Relaxed structures: I4/mmm In(001) on Pnma YF3(010)

8 cells of In(001) on 3 of YF3(010), with [100] along [100]; the film is strained by −1.6% and −3.7% in the plane and +5.8% along its normal. The learned potential PET-MAD placed the film on the substrate, for up to three pairs of terminations. DFT then relaxed up to 6 Å on each side of the interface, with the rest of the substrate held and the rest of the film rigid, and the same atoms of each slab alone.

The interface (F108In40Y36), relaxed in r2SCAN+rVV10:
184
Lattice="0 6.3697 0 -13.0189 0 0 0 0 46.08" pbc="T T F"
F -9.278 1.006 6.945
F -4.939 1.006 6.945
F -0.599 1.006 6.945
F -10.25 4.191 6.945
F -5.91 4.191 6.945
F -1.571 4.191 6.945
F -11.294 0.131 8.169
F -6.954 0.131 8.169
F -2.614 0.131 8.169
Y -10.507 2.375 8.214
Y -6.168 2.375 8.214
Y -1.828 2.375 8.214
F -12.57 3.318 8.17
F -8.231 3.318 8.17
F -3.891 3.318 8.17
Y -9.02 5.559 8.213
Y -4.68 5.559 8.213
Y -0.341 5.559 8.213
F -9.229 1.052 9.53
F -4.889 1.052 9.53
F -0.55 1.052 9.53
F -10.299 4.237 9.531
F -5.959 4.237 9.531
F -1.619 4.237 9.531
F -11.368 2.14 10.364
F -7.028 2.14 10.364
F -2.689 2.14 10.364
F -12.499 5.327 10.364
F -8.159 5.327 10.364
F -3.819 5.327 10.364
Y -12.746 0.836 11.656
Y -8.407 0.836 11.656
Y -4.067 0.836 11.656
F -9.048 3.051 11.665
F -4.709 3.051 11.665
F -0.369 3.051 11.665
Y -11.126 4.021 11.656
Y -6.786 4.021 11.656
Y -2.446 4.021 11.656
F -10.478 6.234 11.666
F -6.138 6.234 11.666
F -1.799 6.234 11.666
F -11.36 2.127 12.945
F -7.02 2.127 12.945
F -2.68 2.127 12.945
F -12.508 5.311 12.945
F -8.169 5.311 12.945
F -3.829 5.311 12.945
F -9.19 1.058 13.807
F -4.85 1.058 13.807
F -0.511 1.058 13.807
F -10.338 4.243 13.807
F -5.999 4.243 13.807
F -1.659 4.243 13.807
F -11.218 0.134 15.085
F -6.879 0.134 15.085
F -2.539 0.134 15.085
Y -10.578 2.351 15.085
Y -6.238 2.351 15.085
Y -1.898 2.351 15.085
F -12.65 3.319 15.085
F -8.31 3.319 15.085
F -3.97 3.319 15.085
Y -8.951 5.535 15.085
Y -4.611 5.535 15.085
Y -0.272 5.535 15.085
F -9.19 1.058 16.362
F -4.85 1.058 16.362
F -0.511 1.058 16.362
F -10.338 4.243 16.362
F -5.999 4.243 16.362
F -1.659 4.243 16.362
F -11.36 2.127 17.225
F -7.02 2.127 17.225
F -2.68 2.127 17.225
F -12.508 5.311 17.225
F -8.169 5.311 17.225
F -3.829 5.311 17.225
Y -12.747 0.834 18.502
Y -8.408 0.834 18.502
Y -4.068 0.834 18.502
F -9.049 3.051 18.502
F -4.709 3.051 18.502
F -0.369 3.051 18.502
Y -11.121 4.019 18.502
Y -6.781 4.019 18.502
Y -2.441 4.019 18.502
F -10.48 6.236 18.502
F -6.14 6.236 18.502
F -1.801 6.236 18.502
F -11.36 2.127 19.78
F -7.02 2.127 19.78
F -2.68 2.127 19.78
F -12.508 5.311 19.78
F -8.169 5.311 19.78
F -3.829 5.311 19.78
F -9.19 1.058 20.642
F -4.85 1.058 20.642
F -0.511 1.058 20.642
F -10.338 4.243 20.642
F -5.999 4.243 20.642
F -1.659 4.243 20.642
F -11.223 0.14 21.912
F -6.883 0.14 21.912
F -2.544 0.14 21.913
Y -10.569 2.355 21.918
Y -6.23 2.355 21.92
Y -1.889 2.354 21.917
F -12.645 3.325 21.912
F -8.305 3.325 21.912
F -3.966 3.325 21.912
Y -8.96 5.54 21.918
Y -4.621 5.539 21.917
Y -0.279 5.54 21.92
F -9.206 1.049 23.215
F -4.866 1.047 23.216
F -0.527 1.048 23.218
F -10.323 4.234 23.216
F -5.983 4.233 23.218
F -1.644 4.232 23.215
F -11.402 2.135 24.032
F -7.06 2.133 24.037
F -2.723 2.133 24.031
F -12.468 5.318 24.036
F -8.126 5.32 24.031
F -3.786 5.318 24.032
Y -8.354 0.809 25.348
Y -4.009 0.81 25.343
Y -11.175 3.995 25.349
Y -2.5 3.994 25.343
Y -12.687 0.814 25.353
F -4.778 3.049 25.393
F -9.11 3.053 25.388
F -0.438 3.052 25.389
Y -6.843 3.999 25.351
F -10.419 6.238 25.387
F -6.071 6.236 25.39
F -1.733 6.234 25.392
F -11.419 2.169 26.582
F -7.081 2.159 26.592
F -2.742 2.165 26.586
F -12.448 5.344 26.591
F -3.767 5.348 26.587
F -8.11 5.355 26.581
In -6.562 1.53 29.339
In -0.096 4.705 29.331
In -9.809 1.466 29.36
In -0.103 1.522 29.444
In -3.36 1.581 29.443
In -9.857 4.651 29.371
In -3.299 4.765 29.43
In -6.544 4.718 29.453
In -11.454 3.064 31.827
In -8.22 3.069 31.829
In -8.22 6.25 31.833
In -11.455 6.252 31.823
In -4.969 3.084 31.889
In -1.686 3.081 31.881
In -4.963 6.268 31.887
In -1.682 6.268 31.883
In -9.835 1.53 34.317
In -6.58 1.53 34.317
In -3.325 1.53 34.317
In -0.071 1.53 34.317
In -9.835 4.715 34.317
In -6.58 4.715 34.317
In -3.325 4.715 34.317
In -0.071 4.715 34.317
In -11.463 3.114 36.767
In -8.208 3.114 36.767
In -4.953 3.114 36.767
In -1.699 3.114 36.767
In -11.463 6.299 36.767
In -8.208 6.299 36.767
In -4.953 6.299 36.767
In -1.699 6.299 36.767
In -9.836 1.525 39.219
In -6.581 1.525 39.219
In -3.326 1.525 39.219
In -0.071 1.525 39.219
In -9.836 4.71 39.219
In -6.581 4.71 39.219
In -3.326 4.71 39.219
In -0.071 4.71 39.219

The strained slab of I4/mmm In(001) alone (In40), relaxed in r2SCAN+rVV10:
40
Lattice="0 6.3697 0 -13.0189 0 0 0 0 23.04" pbc="T T F"
In -9.81 1.719 6.624
In -6.551 1.716 6.626
In -3.297 1.721 6.622
In -0.045 1.717 6.624
In -9.827 4.907 6.628
In -6.569 4.901 6.626
In -3.311 4.905 6.627
In -0.06 4.9 6.625
In -11.446 0.121 9.079
In -8.186 0.126 9.078
In -4.931 0.119 9.08
In -1.679 0.122 9.077
In -11.45 3.305 9.079
In -8.197 3.308 9.079
In -4.941 3.304 9.076
In -1.686 3.306 9.081
In -9.826 1.715 11.515
In -6.571 1.715 11.515
In -3.316 1.715 11.515
In -0.061 1.715 11.515
In -9.826 4.9 11.515
In -6.571 4.9 11.515
In -3.316 4.9 11.515
In -0.061 4.9 11.515
In -11.454 0.114 13.965
In -8.199 0.114 13.965
In -4.944 0.114 13.965
In -1.689 0.114 13.965
In -11.454 3.299 13.965
In -8.199 3.299 13.965
In -4.944 3.299 13.965
In -1.689 3.299 13.965
In -9.826 1.711 16.417
In -6.572 1.711 16.417
In -3.317 1.711 16.417
In -0.062 1.711 16.417
In -9.826 4.895 16.417
In -6.572 4.895 16.417
In -3.317 4.895 16.417
In -0.062 4.895 16.417
